Relaxed surfaces of PtTaW6 (P4/nmm)

Miller indices refer to the conventional cell with roughly a = 3.2 Å, c = 25.5 Å. A slab's termination, or an adsorbate's site, needn't be the most stable one. Unless it was free, the lattice is the bulk crystal's, which may come from another functional.

A (001) slab (2 Pt, 2 Ta and 12 W atoms), relaxed in r2SCAN:
16
Lattice="3.2005 0 0 0 3.2005 0 0 0 38.2723" pbc="T T F"
Pt 2.4 2.4 7.438
Ta 0.8 0.8 8.851
W 2.4 2.4 10.507
W 0.8 0.8 12.044
W 2.4 2.4 13.65
W 0.8 0.8 15.19
W 2.4 2.4 16.788
W 0.8 0.8 18.339
W 2.4 2.4 19.933
W 0.8 0.8 21.485
W 2.4 2.4 23.082
W 0.8 0.8 24.623
W 2.4 2.4 26.228
W 0.8 0.8 27.765
Ta 2.4 2.4 29.421
Pt 0.8 0.8 30.835

A (001) slab with H2O added as an adsorbate (2 H, 1 O, 8 Pt, 8 Ta and 48 W atoms), relaxed in r2SCAN with the first 32 atoms held:
67
Lattice="6.4009 0 0 0 6.4009 0 0 0 38.2723" pbc="T T F"
Pt 2.4 2.4 6.188
Pt 5.601 2.4 6.188
Pt 2.4 5.601 6.188
Pt 5.601 5.601 6.188
Ta 0.8 0.8 7.601
Ta 4.001 0.8 7.601
Ta 0.8 4.001 7.601
Ta 4.001 4.001 7.601
W 2.4 2.4 9.257
W 5.601 2.4 9.257
W 2.4 5.601 9.257
W 5.601 5.601 9.257
W 0.8 0.8 10.794
W 4.001 0.8 10.794
W 0.8 4.001 10.794
W 4.001 4.001 10.794
W 2.4 2.4 12.4
W 5.601 2.4 12.4
W 2.4 5.601 12.4
W 5.601 5.601 12.4
W 0.8 0.8 13.94
W 4.001 0.8 13.94
W 0.8 4.001 13.94
W 4.001 4.001 13.94
W 2.4 2.4 15.538
W 5.601 2.4 15.538
W 2.4 5.601 15.538
W 5.601 5.601 15.538
W 0.8 0.8 17.089
W 4.001 0.8 17.089
W 0.8 4.001 17.089
W 4.001 4.001 17.089
W 2.4 2.4 18.687
W 5.601 2.4 18.688
W 2.4 5.601 18.687
W 5.601 5.601 18.687
W 0.8 0.8 20.241
W 4 0.8 20.239
W 0.8 4.001 20.239
W 4.001 4.001 20.239
W 2.4 2.401 21.838
W 5.601 2.4 21.838
W 2.4 5.601 21.838
W 5.601 5.601 21.838
W 0.8 0.8 23.387
W 4 0.801 23.381
W 0.799 4.001 23.381
W 4 4.002 23.38
W 2.397 2.398 24.989
W 5.603 2.398 24.988
W 2.398 5.604 24.991
W 5.604 5.604 24.989
W 4.001 0.799 26.516
W 0.801 4.001 26.516
W 4.001 4 26.516
W 0.801 0.799 26.55
Ta 2.414 2.416 28.181
Ta 5.588 2.414 28.177
Ta 2.411 5.59 28.186
Ta 5.586 5.588 28.181
Pt 0.803 0.798 29.586
Pt 4.001 0.809 29.579
Pt 0.792 4.001 29.579
Pt 4.006 3.995 29.601
O 0.434 1.166 31.84
H 5.873 1.04 31.89
H 0.56 2.128 31.89

A (001) slab with H2O added as an adsorbate (2 H, 1 O, 8 Pt, 8 Ta and 48 W atoms), relaxed in r2SCAN with the first 32 atoms held:
67
Lattice="6.4009 0 0 0 6.4009 0 0 0 38.2723" pbc="T T F"
Pt 2.4 2.4 6.188
Pt 5.601 2.4 6.188
Pt 2.4 5.601 6.188
Pt 5.601 5.601 6.188
Ta 0.8 0.8 7.601
Ta 4.001 0.8 7.601
Ta 0.8 4.001 7.601
Ta 4.001 4.001 7.601
W 2.4 2.4 9.257
W 5.601 2.4 9.257
W 2.4 5.601 9.257
W 5.601 5.601 9.257
W 0.8 0.8 10.794
W 4.001 0.8 10.794
W 0.8 4.001 10.794
W 4.001 4.001 10.794
W 2.4 2.4 12.4
W 5.601 2.4 12.4
W 2.4 5.601 12.4
W 5.601 5.601 12.4
W 0.8 0.8 13.94
W 4.001 0.8 13.94
W 0.8 4.001 13.94
W 4.001 4.001 13.94
W 2.4 2.4 15.538
W 5.601 2.4 15.538
W 2.4 5.601 15.538
W 5.601 5.601 15.538
W 0.8 0.8 17.089
W 4.001 0.8 17.089
W 0.8 4.001 17.089
W 4.001 4.001 17.089
W 2.4 2.4 18.688
W 5.601 2.4 18.688
W 2.4 5.601 18.688
W 5.601 5.601 18.688
W 0.8 0.8 20.24
W 4 0.8 20.241
W 0.8 4.001 20.24
W 4 4.001 20.241
W 2.399 2.4 21.84
W 5.601 2.4 21.84
W 2.4 5.601 21.84
W 5.6 5.601 21.84
W 0.799 0.8 23.384
W 4 0.8 23.385
W 0.799 4.001 23.384
W 4 4 23.385
W 2.402 2.4 24.991
W 5.597 2.4 24.991
W 2.401 5.601 24.992
W 5.598 5.601 24.992
W 0.799 0.8 26.521
W 3.999 0.799 26.532
W 0.799 4.001 26.521
W 3.999 4.001 26.532
Ta 2.383 2.4 28.187
Ta 5.611 2.4 28.191
Ta 2.394 5.601 28.182
Ta 5.606 5.601 28.183
Pt 0.8 0.795 29.594
Pt 4.001 0.837 29.592
Pt 0.8 4.005 29.594
Pt 4.001 3.964 29.592
H 2.676 4.843 31.959
O 3.273 5.601 32.034
H 2.676 6.359 31.959

A (001) slab with NH3 added as an adsorbate (3 H, 1 N, 8 Pt, 8 Ta and 48 W atoms), relaxed in r2SCAN with the first 32 atoms held:
68
Lattice="6.4009 0 0 0 6.4009 0 0 0 38.2723" pbc="T T F"
Pt 2.4 2.4 6.188
Pt 5.601 2.4 6.188
Pt 2.4 5.601 6.188
Pt 5.601 5.601 6.188
Ta 0.8 0.8 7.601
Ta 4.001 0.8 7.601
Ta 0.8 4.001 7.601
Ta 4.001 4.001 7.601
W 2.4 2.4 9.257
W 5.601 2.4 9.257
W 2.4 5.601 9.257
W 5.601 5.601 9.257
W 0.8 0.8 10.794
W 4.001 0.8 10.794
W 0.8 4.001 10.794
W 4.001 4.001 10.794
W 2.4 2.4 12.4
W 5.601 2.4 12.4
W 2.4 5.601 12.4
W 5.601 5.601 12.4
W 0.8 0.8 13.94
W 4.001 0.8 13.94
W 0.8 4.001 13.94
W 4.001 4.001 13.94
W 2.4 2.4 15.538
W 5.601 2.4 15.538
W 2.4 5.601 15.538
W 5.601 5.601 15.538
W 0.8 0.8 17.089
W 4.001 0.8 17.089
W 0.8 4.001 17.089
W 4.001 4.001 17.089
W 2.4 2.4 18.688
W 5.601 2.4 18.688
W 2.4 5.6 18.688
W 5.601 5.6 18.688
W 0.8 0.8 20.241
W 4.001 0.8 20.241
W 0.8 4.001 20.244
W 4.001 4 20.241
W 2.4 2.4 21.84
W 5.601 2.4 21.84
W 2.401 5.601 21.84
W 5.6 5.601 21.84
W 0.8 0.8 23.386
W 4.001 0.8 23.384
W 0.8 4.001 23.39
W 4.001 4 23.386
W 2.398 2.402 24.993
W 5.603 2.402 24.993
W 2.398 5.598 24.993
W 5.603 5.598 24.993
W 0.8 0.799 26.521
W 4.001 0.8 26.523
W 4.001 4 26.521
W 0.8 4.001 26.558
Ta 2.412 2.387 28.191
Ta 5.589 2.387 28.191
Ta 2.414 5.613 28.191
Ta 5.588 5.613 28.191
Pt 0.8 0.797 29.584
Pt 4.001 0.804 29.612
Pt 0.8 4.002 29.605
Pt 4.001 3.996 29.584
N 0.8 3.972 31.787
H 1.629 3.489 32.116
H 6.372 3.489 32.116
H 0.8 4.925 32.137

A (001) slab with NH3 added as an adsorbate (3 H, 1 N, 8 Pt, 8 Ta and 48 W atoms), relaxed in r2SCAN with the first 32 atoms held:
68
Lattice="6.4009 0 0 0 6.4009 0 0 0 38.2723" pbc="T T F"
Pt 2.4 2.4 6.188
Pt 5.601 2.4 6.188
Pt 2.4 5.601 6.188
Pt 5.601 5.601 6.188
Ta 0.8 0.8 7.601
Ta 4.001 0.8 7.601
Ta 0.8 4.001 7.601
Ta 4.001 4.001 7.601
W 2.4 2.4 9.257
W 5.601 2.4 9.257
W 2.4 5.601 9.257
W 5.601 5.601 9.257
W 0.8 0.8 10.794
W 4.001 0.8 10.794
W 0.8 4.001 10.794
W 4.001 4.001 10.794
W 2.4 2.4 12.4
W 5.601 2.4 12.4
W 2.4 5.601 12.4
W 5.601 5.601 12.4
W 0.8 0.8 13.94
W 4.001 0.8 13.94
W 0.8 4.001 13.94
W 4.001 4.001 13.94
W 2.4 2.4 15.538
W 5.601 2.4 15.538
W 2.4 5.601 15.538
W 5.601 5.601 15.538
W 0.8 0.8 17.089
W 4.001 0.8 17.089
W 0.8 4.001 17.089
W 4.001 4.001 17.089
W 2.4 2.4 18.688
W 5.601 2.4 18.688
W 2.4 5.601 18.688
W 5.601 5.601 18.688
W 0.8 0.8 20.24
W 4.001 0.8 20.241
W 0.8 4.001 20.24
W 4.001 4.001 20.241
W 2.401 2.4 21.839
W 5.601 2.4 21.839
W 2.4 5.601 21.84
W 5.602 5.601 21.84
W 0.8 0.8 23.383
W 4.001 0.8 23.385
W 0.8 4.001 23.383
W 4.001 4.001 23.385
W 2.403 2.4 24.989
W 5.599 2.4 24.989
W 2.404 5.601 24.992
W 5.598 5.601 24.991
W 0.801 0.796 26.518
W 4.001 0.8 26.534
W 0.801 4.004 26.518
W 4.001 4.001 26.534
Ta 2.382 2.4 28.167
Ta 5.62 2.4 28.166
Ta 2.39 5.601 28.206
Ta 5.613 5.601 28.205
Pt 0.8 0.816 29.6
Pt 4.002 0.795 29.588
Pt 0.8 3.985 29.6
Pt 4.002 4.006 29.588
N 4.096 2.4 31.808
H 5.078 2.4 32.058
H 3.644 1.58 32.198
H 3.644 3.221 32.198
